Relaxed crystal structures

Co13Ni16 (I-43m), relaxed in r2SCAN:
{"group": "I-43m", "cell": {"a": 8.556}, "sites": [["Co", "2a", 0, 0, 0], ["Co", "24g", 0.0917, 0.0917, 0.2808], ["Ni", "8c", 0.3241, 0.3241, 0.3241], ["Ni", "24g", 0.1421, 0.1421, 0.5402]]}

Hf2Co3Ni4 (C2), relaxed in r2SCAN:
{"group": "C2", "cell": {"a": 4.581, "b": 8.378, "c": 6.399, "beta": 111.7}, "sites": [["Hf", "4c", 0.3613, 0, 0.7298], ["Co", "2a", 0, -0.0017, 0], ["Ni", "4c", 0.2526, 0.25, 0.0012], ["Co", "4c", 0.173, 0.1611, 0.3389], ["Ni", "4c", 0.1826, 0.8325, 0.3504]]}

YCoNi (Imma), relaxed in r2SCAN:
{"group": "Imma", "cell": {"a": 4.876, "b": 5.143, "c": 7.337}, "sites": [["Y", "4e", 0, 0.25, 0.6199], ["Co", "4c", 0.25, 0.25, 0.25], ["Ni", "4a", 0, 0, 0]]}

Hf2Co3Ni4 (Fmmm), relaxed in r2SCAN:
{"group": "Fmmm", "cell": {"a": 4.565, "b": 8.2, "c": 12.111}, "sites": [["Hf", "8i", 0, 0, 0.3642], ["Co", "4a", 0, 0, 0], ["Co", "8e", 0.25, 0.25, 0], ["Ni", "16m", 0, 0.1638, 0.1731]]}
